Relaxed crystal structures

BiSb2Te3 (P-3m1), relaxed in r2SCAN+D4:
{"group": "P-3m1", "cell": {"a": 4.343, "c": 24.655}, "sites": [["Bi", "2c", 0, 0, 0.1329], ["Sb", "2d", "1/3", "2/3", 0.2961], ["Sb", "2d", "1/3", "2/3", 0.5306], ["Te", "2c", 0, 0, 0.3638], ["Te", "2d", "1/3", "2/3", 0.0624], ["Te", "2d", "1/3", "2/3", 0.783]]}

SbTe (P-3m1), relaxed in r2SCAN+D4:
{"group": "P-3m1", "cell": {"a": 4.298, "c": 24.501}, "sites": [["Sb", "2c", 0, 0, 0.1306], ["Sb", "2d", "1/3", "2/3", 0.2914], ["Sb", "2d", "1/3", "2/3", 0.5312], ["Te", "2c", 0, 0, 0.3608], ["Te", "2d", "1/3", "2/3", 0.0619], ["Te", "2d", "1/3", "2/3", 0.7888]]}

Bi2Sb2S3 (R-3m), relaxed in r2SCAN+D4:
{"group": "R-3m", "cell": {"a": 4.102, "c": 40.365}, "sites": [["Bi", "6c", 0, 0, 0.2886], ["Sb", "6c", 0, 0, 0.1469], ["S", "3a", 0, 0, 0], ["S", "6c", 0, 0, 0.4127]]}

BiSbS3 (Pnma), relaxed in r2SCAN+D4:
{"group": "Pnma", "cell": {"a": 11.395, "b": 3.934, "c": 11.153}, "sites": [["Bi", "4c", 0.0101, 0.25, 0.1695], ["Sb", "4c", 0.3494, 0.25, 0.9594], ["S", "4c", 0.0495, 0.25, 0.624], ["S", "4c", 0.2059, 0.25, 0.3104], ["S", "4c", 0.3778, 0.25, 0.5596]]}

BiSbSe3 (Pnma), relaxed in r2SCAN+D4:
{"group": "Pnma", "cell": {"a": 11.999, "b": 4.068, "c": 11.597}, "sites": [["Bi", "4c", 0.0122, 0.25, 0.1671], ["Sb", "4c", 0.3532, 0.25, 0.9549], ["Se", "4c", 0.0535, 0.25, 0.6293], ["Se", "4c", 0.2094, 0.25, 0.3059], ["Se", "4c", 0.373, 0.25, 0.5549]]}

BiSbTe3 (R3m), relaxed in r2SCAN+D4:
{"group": "R3m", "cell": {"a": 4.343, "c": 31.475}, "sites": [["Bi", "3a", 0, 0, 0], ["Sb", "3a", 0, 0, 0.2054], ["Te", "3a", 0, 0, 0.3887], ["Te", "3a", 0, 0, 0.601], ["Te", "3a", 0, 0, 0.8194]]}

BiSb3Te6 (R3m), relaxed in r2SCAN+D4:
{"group": "R3m", "cell": {"a": 4.315, "c": 62.752}, "sites": [["Bi", "3a", 0, 0, 0], ["Sb", "3a", 0, 0, 0.104], ["Sb", "3a", 0, 0, 0.5], ["Sb", "3a", 0, 0, 0.6021], ["Te", "3a", 0, 0, 0.1935], ["Te", "3a", 0, 0, 0.3001], ["Te", "3a", 0, 0, 0.4105], ["Te", "3a", 0, 0, 0.6947], ["Te", "3a", 0, 0, 0.802], ["Te", "3a", 0, 0, 0.9087]]}

Bi2SbTe3 (P-3m1), relaxed in r2SCAN+D4:
{"group": "P-3m1", "cell": {"a": 4.387, "c": 24.85}, "sites": [["Bi", "2c", 0, 0, 0.1305], ["Bi", "2d", "1/3", "2/3", 0.2951], ["Sb", "2d", "1/3", "2/3", 0.53], ["Te", "2c", 0, 0, 0.3645], ["Te", "2d", "1/3", "2/3", 0.0616], ["Te", "2d", "1/3", "2/3", 0.787]]}

BiSb3Te3 (R-3m), relaxed in r2SCAN+D4:
{"group": "R-3m", "cell": {"a": 4.338, "c": 85.585}, "sites": [["Bi", "6c", 0, 0, 0.0383], ["Sb", "6c", 0, 0, 0.1804], ["Sb", "6c", 0, 0, 0.248], ["Sb", "6c", 0, 0, 0.4687], ["Te", "6c", 0, 0, 0.1049], ["Te", "6c", 0, 0, 0.3153], ["Te", "6c", 0, 0, 0.3959]]}

Bi2SbSe3 (P-3m1), relaxed in r2SCAN+D4:
{"group": "P-3m1", "cell": {"a": 4.173, "c": 23.755}, "sites": [["Bi", "2c", 0, 0, 0.1246], ["Bi", "2d", "1/3", "2/3", 0.286], ["Sb", "2d", "1/3", "2/3", 0.5331], ["Se", "2c", 0, 0, 0.3513], ["Se", "2d", "1/3", "2/3", 0.0602], ["Se", "2d", "1/3", "2/3", 0.7941]]}
